Relaxed structures: F-43m InSb(110) on Pnma CaTiO3(001)

3 cells of InSb(110) on 2 of CaTiO3(001), with [1-1-2] along [010]; the film is strained by −3.7% and −4.7% in the plane and +3.6% along its normal. The learned potential PET-MAD placed the film on the substrate, for up to three pairs of terminations. DFT then relaxed up to 6 Å on each side of the interface, with the rest of the substrate held and the rest of the film rigid, and the same atoms of each slab alone.

The interface (28 Ca, 30 In, 84 O, 30 Sb and 28 Ti atoms), relaxed in r2SCAN+rVV10:
200
Lattice="0 7.62 0 -10.8882 0 0 0 0 56" pbc="T T F"
O -9.116 0.066 7.053
O -3.672 0.066 7.053
O -9.116 3.748 7.053
O -3.672 3.748 7.053
O -5.629 5.718 7.527
O -0.185 5.718 7.527
Ca -8.003 5.718 7.752
Ca -2.559 5.718 7.752
Ca -7.963 1.909 7.963
O -5.611 1.907 7.991
Ca -2.519 1.909 7.963
O -0.167 1.907 7.991
Ti -10.605 3.86 7.98
Ti -5.161 3.86 7.98
Ti -10.604 7.574 7.979
Ti -5.16 7.574 7.979
O -7.079 4.017 9.06
O -1.635 4.017 9.06
O -7.079 7.417 9.061
O -1.635 7.417 9.061
O -9.838 4.062 9.608
O -4.394 4.062 9.608
O -9.837 7.368 9.606
O -4.393 7.368 9.606
O -8.315 1.905 10.238
O -2.871 1.905 10.238
Ti -8.095 0.005 10.614
Ti -2.651 0.005 10.614
Ti -8.095 3.811 10.615
Ti -2.651 3.811 10.615
Ca -5.654 5.717 10.631
Ca -0.21 5.717 10.631
Ca -10.644 1.906 10.689
Ca -5.2 1.906 10.689
O -8.051 5.715 11.029
O -2.607 5.715 11.029
O -6.59 0.312 11.763
O -1.146 0.312 11.763
O -6.591 3.498 11.763
O -1.147 3.498 11.763
O -9.309 0.304 12.199
O -3.865 0.304 12.199
O -9.309 3.506 12.199
O -3.865 3.506 12.199
O -10.789 5.715 12.913
O -5.345 5.715 12.913
Ti -5.444 0 13.322
Ti 0 0 13.322
Ca -7.941 1.905 13.278
Ca -2.497 1.905 13.278
Ti -5.444 3.81 13.322
Ti 0 3.81 13.322
Ca -8.391 5.715 13.365
Ca -2.947 5.715 13.365
O -5.543 1.905 13.73
O -0.099 1.905 13.73
O -7.024 4.114 14.444
O -1.579 4.114 14.444
O -7.024 7.316 14.444
O -1.579 7.316 14.444
O -9.746 4.114 14.881
O -4.302 4.114 14.881
O -9.746 7.316 14.881
O -4.302 7.316 14.881
O -8.265 1.905 15.595
O -2.821 1.905 15.595
Ti -8.166 0 16.003
Ti -2.722 0 16.003
Ca -10.663 1.905 16.047
Ca -5.219 1.905 16.047
Ti -8.166 3.81 16.003
Ti -2.722 3.81 16.003
Ca -5.669 5.715 15.959
Ca -0.225 5.715 15.959
O -8.067 5.715 16.411
O -2.623 5.715 16.411
O -6.587 0.304 17.125
O -1.143 0.304 17.125
O -6.587 3.506 17.125
O -1.143 3.506 17.125
O -9.309 0.304 17.562
O -3.865 0.304 17.562
O -9.309 3.506 17.562
O -3.865 3.506 17.562
O -10.789 5.715 18.276
O -5.345 5.715 18.276
Ca -7.941 1.905 18.64
Ca -2.497 1.905 18.64
Ti -5.444 0 18.684
Ti 0 0 18.684
Ti -5.444 3.81 18.684
Ti 0 3.81 18.684
Ca -8.391 5.715 18.728
Ca -2.947 5.715 18.728
O -5.543 1.905 19.092
O -0.099 1.905 19.092
O -7.012 4.108 19.785
O -1.582 4.098 19.782
O -7.01 7.325 19.766
O -1.553 7.333 19.817
O -9.729 7.322 20.24
O -9.746 4.111 20.257
O -4.279 4.128 20.265
O -4.282 7.304 20.256
O -8.259 1.913 20.952
O -2.842 1.908 20.998
Ca -5.688 5.738 21.323
Ca -0.187 5.731 21.327
Ti -8.172 0.021 21.397
Ca -10.628 1.862 21.365
Ca -5.216 1.861 21.371
Ti -8.225 3.814 21.359
Ti -2.729 3.808 21.353
Ti -2.784 7.594 21.389
O -8.032 5.712 21.729
O -2.509 5.71 21.758
O -6.479 0.219 22.344
O -6.487 3.537 22.377
O -1.006 3.497 22.376
O -1.097 0.345 22.507
O -9.261 0.267 22.93
O -3.765 0.154 22.961
O -9.169 3.59 22.978
O -3.761 3.634 22.991
O -10.664 5.744 23.734
O -5.365 5.69 23.805
Ti -5.571 3.748 23.887
Ti -0.175 0.028 24.006
Ti -0.197 3.814 23.994
Ca -8.305 5.681 24.006
Ca -2.963 5.741 24.019
Ti -5.733 0.053 24.089
Ca -2.774 1.891 24.154
O -5.239 1.879 24.312
Ca -8.301 1.957 24.321
O -10.689 1.887 24.547
O -1.672 4.039 24.869
O -7.309 7.593 24.86
O -6.941 3.836 25.111
O -1.587 7.323 25.137
Sb -5.071 6.886 26.899
Sb -9.432 4.835 26.981
Sb -2.203 2.264 27.247
In -6.659 4.594 27.167
In -2.317 7.153 27.303
In -10.384 2.3 27.625
In -6.083 0.456 29.321
Sb -8.94 0.714 29.476
Sb -5.633 3.211 29.462
In -9.909 5.734 29.594
Sb -1.752 5.717 29.624
In -2.883 3.2 29.712
In -9.918 1.872 31.92
Sb -1.795 1.955 31.921
In -6.289 4.412 31.92
Sb -9.054 4.495 31.921
Sb -5.425 7.035 31.921
In -2.659 6.952 31.92
In -6.289 0.602 34.312
Sb -9.054 0.685 34.313
In -2.659 3.142 34.312
Sb -5.425 3.225 34.313
In -9.918 5.682 34.312
Sb -1.795 5.765 34.313
In -9.918 1.872 36.705
Sb -1.795 1.955 36.705
In -6.289 4.412 36.705
Sb -9.054 4.495 36.705
Sb -5.425 7.035 36.705
In -2.659 6.952 36.705
In -6.289 0.602 39.097
Sb -9.054 0.685 39.098
In -2.659 3.142 39.097
Sb -5.425 3.225 39.098
In -9.918 5.682 39.097
Sb -1.795 5.765 39.098
In -9.918 1.872 41.489
Sb -1.795 1.955 41.49
In -6.289 4.412 41.489
Sb -9.054 4.495 41.49
Sb -5.425 7.035 41.49
In -2.659 6.952 41.489
In -6.289 0.602 43.881
Sb -9.054 0.685 43.882
In -2.659 3.142 43.881
Sb -5.425 3.225 43.882
In -9.918 5.682 43.881
Sb -1.795 5.765 43.882
Sb -1.768 1.914 46.217
Sb -9.027 4.454 46.217
Sb -5.397 6.994 46.217
In -9.875 1.81 46.351
In -6.245 4.35 46.351
In -2.616 6.89 46.351
In -6.562 1.006 48.121
In -2.933 3.546 48.121
In -10.192 6.086 48.121
Sb -9.193 0.898 48.969
Sb -5.564 3.438 48.969
Sb -1.934 5.978 48.969

The strained slab of F-43m InSb(110) alone (30 In and 30 Sb atoms), relaxed in r2SCAN+rVV10:
60
Lattice="0 7.62 0 -10.8882 0 0 0 0 35.84" pbc="T T F"
Sb -1.952 2.195 6.841
Sb -9.21 4.735 6.841
Sb -5.581 7.275 6.841
In -10.205 2.295 7.694
In -6.576 4.835 7.694
In -2.946 7.375 7.694
In -6.25 0.553 9.454
In -2.62 3.093 9.454
In -9.879 5.633 9.454
Sb -9.033 0.662 9.606
Sb -5.404 3.202 9.606
Sb -1.774 5.742 9.606
In -9.936 1.9 11.938
Sb -1.813 1.983 11.939
In -6.307 4.44 11.938
Sb -9.072 4.523 11.939
In -2.677 6.98 11.938
Sb -5.442 7.063 11.939
In -6.307 0.63 14.33
Sb -9.072 0.713 14.331
In -2.677 3.17 14.33
Sb -5.442 3.253 14.331
In -9.936 5.71 14.33
Sb -1.813 5.793 14.331
In -9.936 1.9 16.722
Sb -1.813 1.983 16.723
In -6.307 4.44 16.722
Sb -9.072 4.523 16.723
In -2.677 6.98 16.722
Sb -5.442 7.063 16.723
In -6.307 0.63 19.115
Sb -9.072 0.713 19.116
In -2.677 3.17 19.115
Sb -5.442 3.253 19.116
In -9.936 5.71 19.115
Sb -1.813 5.793 19.116
In -9.936 1.9 21.507
Sb -1.813 1.983 21.508
In -6.307 4.44 21.507
Sb -9.072 4.523 21.508
In -2.677 6.98 21.507
Sb -5.442 7.063 21.508
In -6.307 0.63 23.899
Sb -9.072 0.713 23.9
In -2.677 3.17 23.899
Sb -5.442 3.253 23.9
In -9.936 5.71 23.899
Sb -1.813 5.793 23.9
Sb -1.786 1.942 26.235
Sb -9.044 4.482 26.235
Sb -5.415 7.022 26.235
In -9.893 1.838 26.369
In -6.263 4.378 26.369
In -2.634 6.918 26.369
In -6.58 1.033 28.139
In -2.951 3.573 28.139
In -10.209 6.113 28.139
Sb -9.211 0.926 28.987
Sb -5.581 3.466 28.987
Sb -1.952 6.005 28.987
